Relaxed structures: Fm-3m Li2Se(111) on I4/mcm KInTe2(100)

4 cells of Li2Se(111) on 1 of KInTe2(100), with [1-21] along [001]; the film is strained by +2.4% and +0.6% in the plane and −0.4% along its normal. The learned potential PET-MAD placed the film on the substrate, for up to three pairs of terminations. DFT then relaxed up to 6 Å on each side of the interface, with the rest of the substrate held and the rest of the film rigid, and the same atoms of each slab alone.

The interface (12 In, 12 K, 48 Li, 24 Se and 24 Te atoms), relaxed in r2SCAN+rVV10:
120
Lattice="7.3357 0 0 0 8.6211 0 0 0 60.48" pbc="T T F"
Te 7.334 1.601 7.338
Te 3.667 7.028 7.343
In 1.832 0.004 8.776
In 5.503 0.004 8.776
K 1.837 4.316 9.055
K 5.497 4.314 9.056
Te 3.667 1.516 10.318
Te 7.334 7.109 10.318
Te -0.001 2.77 11.709
Te 3.67 5.85 11.709
K 1.834 0 13.211
K 5.502 0 13.211
In 1.834 4.311 13.211
In 5.502 4.311 13.211
Te 3.668 2.788 14.734
Te 0 5.833 14.734
Te 0 1.523 15.999
Te 3.668 7.098 15.999
In 1.834 0 17.522
In 5.502 0 17.522
K 1.834 4.311 17.522
K 5.502 4.311 17.522
Te 3.668 1.523 19.044
Te 0 7.098 19.044
Te 0 2.788 20.309
Te 3.668 5.833 20.309
K 1.834 0 21.832
K 5.502 0 21.832
In 1.834 4.311 21.832
In 5.502 4.311 21.832
Te 3.668 2.788 23.355
Te 0 5.833 23.355
Te 0 1.523 24.62
Te 3.668 7.098 24.62
In 1.834 0 26.143
In 5.502 0 26.143
K 1.834 4.311 26.143
K 5.502 4.311 26.143
Te 0.001 7.085 27.65
Te 3.668 1.532 27.651
Te 7.33 2.76 28.966
Te 3.661 5.855 28.966
K 1.835 0.008 30.371
K 5.502 8.604 30.363
In 1.838 4.292 30.486
In 5.505 4.319 30.485
Te 3.685 2.712 31.905
Te 0.017 5.897 31.907
Li 3.491 3.246 34.667
Li 7.159 5.333 34.665
Li 7.131 1.069 34.863
Li 3.463 7.508 34.862
Se 2.241 1.042 35.376
Se 5.939 3.206 35.429
Se 2.27 5.372 35.43
Se 5.909 7.535 35.379
Li 4.68 1.087 36.288
Li 1.055 3.233 36.294
Li 4.723 5.344 36.294
Li 1.012 7.49 36.288
Li 2.239 1.047 37.986
Li 5.928 3.207 38.001
Li 2.261 5.37 38.001
Li 5.907 7.529 37.986
Se 4.694 1.055 38.855
Se 1.04 3.208 38.86
Se 4.707 5.369 38.861
Se 1.027 7.522 38.855
Li 7.151 1.056 39.708
Li 3.483 3.211 39.708
Li 7.151 5.366 39.708
Li 3.483 7.521 39.708
Li 4.703 1.054 41.426
Li 1.035 3.209 41.426
Li 4.703 5.365 41.426
Li 1.035 7.52 41.426
Se 7.15 1.055 42.278
Se 3.482 3.21 42.278
Se 7.15 5.365 42.278
Se 3.482 7.521 42.278
Li 2.261 1.056 43.13
Li 5.928 3.211 43.13
Li 2.261 5.366 43.13
Li 5.928 7.521 43.13
Li 7.148 1.054 44.849
Li 3.48 3.209 44.849
Li 7.148 5.365 44.849
Li 3.48 7.52 44.849
Se 2.26 1.055 45.7
Se 5.928 3.21 45.7
Se 2.26 5.365 45.7
Se 5.928 7.521 45.7
Li 4.706 1.056 46.553
Li 1.038 3.211 46.553
Li 4.706 5.366 46.553
Li 1.038 7.521 46.553
Li 2.258 1.054 48.271
Li 5.926 3.209 48.271
Li 2.258 5.365 48.271
Li 5.926 7.52 48.271
Se 4.704 1.054 49.104
Se 1.036 3.21 49.104
Se 4.704 5.365 49.104
Se 1.036 7.52 49.104
Li 7.153 1.055 49.963
Li 3.485 3.21 49.963
Li 7.153 5.365 49.963
Li 3.485 7.521 49.963
Li 4.707 1.059 51.659
Li 1.039 3.214 51.659
Li 4.707 5.369 51.659
Li 1.039 7.525 51.659
Se 7.148 1.056 52.54
Se 3.48 3.211 52.54
Se 7.148 5.366 52.54
Se 3.48 7.521 52.54
Li 2.262 1.058 53.178
Li 5.93 3.213 53.178
Li 2.262 5.369 53.178
Li 5.93 7.524 53.178

The strained slab of Fm-3m Li2Se(111) alone (48 Li and 24 Se atoms), relaxed in r2SCAN+rVV10:
72
Lattice="7.3357 0 0 0 8.6211 0 0 0 32" pbc="T T F"
Li 7.143 1.053 6.822
Li 3.473 3.208 6.82
Li 7.143 5.365 6.823
Li 3.476 7.519 6.824
Se 2.259 1.052 7.45
Se 5.926 3.207 7.449
Se 5.926 7.517 7.449
Se 2.258 5.362 7.45
Li 4.703 1.055 8.324
Li 1.035 3.208 8.324
Li 4.702 5.36 8.325
Li 1.036 7.519 8.324
Li 2.251 1.052 10.022
Li 5.92 3.209 10.021
Li 2.248 5.364 10.019
Li 5.915 7.519 10.018
Se 4.697 1.054 10.878
Se 1.029 3.21 10.878
Se 4.697 5.365 10.877
Se 1.03 7.521 10.877
Li 7.146 1.057 11.71
Li 3.478 3.212 11.71
Li 7.146 5.367 11.71
Li 3.478 7.523 11.71
Li 4.698 1.055 13.428
Li 1.03 3.211 13.428
Li 4.698 5.366 13.428
Li 1.03 7.521 13.428
Se 7.145 1.056 14.28
Se 3.477 3.212 14.28
Se 7.145 5.367 14.28
Se 3.477 7.522 14.28
Li 2.256 1.057 15.132
Li 5.923 3.212 15.132
Li 2.256 5.367 15.132
Li 5.923 7.523 15.132
Li 7.143 1.055 16.851
Li 3.475 3.211 16.851
Li 7.143 5.366 16.851
Li 3.475 7.521 16.851
Se 2.255 1.056 17.703
Se 5.923 3.212 17.703
Se 2.255 5.367 17.703
Se 5.923 7.522 17.703
Li 4.701 1.057 18.555
Li 1.033 3.212 18.555
Li 4.701 5.367 18.555
Li 1.033 7.523 18.555
Li 2.253 1.055 20.273
Li 5.92 3.211 20.273
Li 2.253 5.366 20.273
Li 5.92 7.521 20.273
Se 4.699 1.056 21.106
Se 1.031 3.211 21.106
Se 4.699 5.366 21.106
Se 1.031 7.522 21.106
Li 7.148 1.056 21.965
Li 3.48 3.212 21.965
Li 7.148 5.367 21.965
Li 3.48 7.522 21.965
Li 4.702 1.06 23.661
Li 1.034 3.215 23.661
Li 4.702 5.371 23.661
Li 1.034 7.526 23.661
Se 7.143 1.057 24.543
Se 3.475 3.212 24.543
Se 7.143 5.367 24.543
Se 3.475 7.523 24.543
Li 2.257 1.06 25.18
Li 5.925 3.215 25.18
Li 2.257 5.37 25.18
Li 5.925 7.525 25.18
